Relaxed surfaces of Au3TaSe4 (P-43m)

Miller indices refer to the conventional cell with roughly a = 6.0 Å. A slab's termination, or an adsorbate's site, needn't be the most stable one. Unless it was free, the lattice is the bulk crystal's, which may come from another functional.

A (100) slab (18 Au, 24 Se and 6 Ta atoms), relaxed in r2SCAN+rVV10:
48
Lattice="8.5017 0 0 0 8.5017 0 0 0 32.9348" pbc="T T F"
Au 4.251 0 7.762
Se 1.896 4.251 8.897
Se 6.606 4.251 8.897
Se 2.134 0 9.04
Se 6.368 0 9.04
Au 2.168 2.21 10.408
Au 6.334 2.21 10.408
Ta 0 4.251 10.449
Au 2.168 6.292 10.408
Au 6.334 6.292 10.408
Ta 4.251 0 10.509
Se 4.251 2.059 11.907
Se 0 2.184 11.884
Se 0 6.318 11.884
Se 4.251 6.443 11.907
Au 0 4.251 13.436
Au 4.251 0 13.463
Se 2.208 0 15.032
Se 6.294 0 15.032
Se 2.046 4.251 15.002
Se 6.456 4.251 15.002
Ta 4.251 0 16.485
Au 2.14 2.14 16.467
Au 6.361 2.14 16.467
Ta 0 4.251 16.45
Au 2.14 6.361 16.467
Au 6.361 6.361 16.467
Se 4.251 2.046 17.933
Se 0 2.208 17.903
Se 0 6.294 17.903
Se 4.251 6.456 17.933
Au 4.251 0 19.499
Au 0 4.251 19.471
Se 2.059 4.251 21.028
Se 6.443 4.251 21.028
Se 2.184 0 21.051
Se 6.318 0 21.051
Ta 0 4.251 22.426
Ta 4.251 0 22.486
Au 2.21 2.168 22.527
Au 6.292 2.168 22.527
Au 2.21 6.334 22.527
Au 6.292 6.334 22.527
Se 0 2.134 23.895
Se 0 6.368 23.895
Se 4.251 1.896 24.038
Se 4.251 6.606 24.038
Au 0 4.251 25.173

A (100) slab (9 Au, 12 Se and 3 Ta atoms), relaxed in r2SCAN+rVV10 with the first 11 atoms held:
24
Lattice="6.0116 0 0 0 6.0116 0 0 0 31.3779" pbc="T T F"
Se 4.455 1.557 11.905
Se 1.557 4.455 11.905
Au 3.006 3.006 13.462
Se 1.557 1.557 15.018
Se 4.455 4.455 15.018
Au 3.006 0 16.467
Au 0 3.006 16.467
Ta 3.006 3.006 16.467
Se 4.455 1.557 17.916
Se 1.557 4.455 17.916
Au 3.006 3.006 19.473
Au 3.006 3.006 7.681
Se 1.515 1.515 8.989
Se 4.497 4.497 8.989
Au 3.006 0 10.458
Au 0 3.006 10.458
Ta 3.006 3.006 10.485
Se 1.543 1.543 21.019
Se 4.469 4.469 21.019
Ta 3.006 3.006 22.433
Au 3.006 0 22.575
Au 0 3.006 22.575
Se 4.331 1.68 23.987
Se 1.68 4.331 23.987

A (110) slab (9 Au, 12 Se and 3 Ta atoms), relaxed in r2SCAN+rVV10:
24
Lattice="6.0116 0 0 0 8.5017 0 0 0 27.6526" pbc="T T F"
Se 1.652 8.439 7.508
Au 2.899 2.057 7.808
Se 4.346 6.499 9.393
Au 0.012 8.436 9.471
Ta 3.014 0.03 9.621
Se 4.536 2.127 9.68
Au 3.109 6.362 11.616
Se 1.521 8.469 11.622
Au 2.941 2.097 11.738
Se 1.57 4.283 11.785
Se 4.448 2.239 13.826
Ta 3.009 4.292 13.826
Au 6.01 4.303 13.826
Se 4.447 6.34 13.826
Au 2.941 2.097 15.914
Se 1.57 4.283 15.868
Au 3.109 6.362 16.036
Se 1.521 8.469 16.031
Ta 3.014 0.03 18.031
Se 4.536 2.127 17.973
Au 0.012 8.436 18.182
Se 4.346 6.499 18.26
Au 2.899 2.057 19.844
Se 1.652 8.439 20.145

A (111) slab (9 Au, 12 Se and 3 Ta atoms), relaxed in r2SCAN+rVV10 with the first 8 atoms held:
24
Lattice="8.5017 0 0 4.2509 7.3627 0 0 0 23.577" pbc="T T F"
Ta 8.502 4.908 10.921
Se 8.502 2.542 11.757
Se 6.453 6.091 11.757
Se 10.551 6.091 11.757
Se 4.251 2.454 11.882
Au 4.251 0 12.656
Au 2.125 3.681 12.656
Au 6.376 3.681 12.656
Ta 0 0 7.692
Se 2.056 1.187 8.057
Se 6.446 1.187 8.057
Se 4.251 4.989 8.057
Se 8.502 4.908 8.448
Au 8.502 2.425 9.189
Au 6.351 6.15 9.189
Au 10.653 6.15 9.189
Ta 4.251 2.454 14.388
Se 4.251 0.116 15.235
Se 2.226 3.623 15.235
Se 6.275 3.623 15.235
Au 1.911 1.103 15.686
Au 6.59 1.103 15.686
Au 4.251 5.156 15.686
Se 0 0 16.731

A (311) slab (18 Au, 24 Se and 6 Ta atoms), relaxed in r2SCAN+rVV10 with the first 20 atoms held:
48
Lattice="8.5017 0 0 4.2509 14.0985 0 0 0 25.7103" pbc="T T F"
Se 6.453 8.308 11.01
Se 10.551 8.308 11.01
Se 8.502 1.236 11.14
Se 4.251 1.374 11.075
Ta 4.251 3.845 11.512
Au 2.125 1.923 12.418
Au 6.376 1.923 12.418
Au 8.502 8.972 12.418
Se 2.202 4.463 12.823
Se 6.3 4.463 12.823
Se 4.251 11.627 12.888
Se 8.502 11.489 12.953
Ta 0 0 13.325
Au 4.251 5.127 14.231
Au 6.376 12.176 14.231
Au 10.627 12.176 14.231
Se 2.049 0.618 14.635
Se 6.453 0.618 14.635
Se 8.502 7.782 14.7
Se 4.251 7.644 14.765
Se 4.251 9.145 7.327
Se 8.502 8.731 7.51
Ta 4.251 11.402 8.113
Au 6.452 9.638 8.731
Au 10.551 9.638 8.731
Au 4.251 2.735 8.99
Se 6.311 12.253 9.022
Se 10.692 12.253 9.022
Se 8.502 5.306 9.112
Se 4.251 5.182 9.314
Ta 8.502 7.683 9.709
Au 2.043 5.718 10.596
Au 6.459 5.718 10.596
Au 4.251 12.815 10.587
Ta 8.502 10.227 15.106
Au 8.502 1.638 15.759
Au 6.412 8.263 16.118
Au 10.591 8.263 16.118
Se 6.379 10.845 16.443
Se 10.624 10.845 16.443
Se 4.251 3.964 16.575
Ta 4.251 6.385 16.94
Au 1.724 4.755 17.484
Au 6.778 4.755 17.484
Au 8.502 11.461 17.559
Se 8.502 3.041 17.739
Se 2.34 7.013 18.333
Se 6.161 7.013 18.333
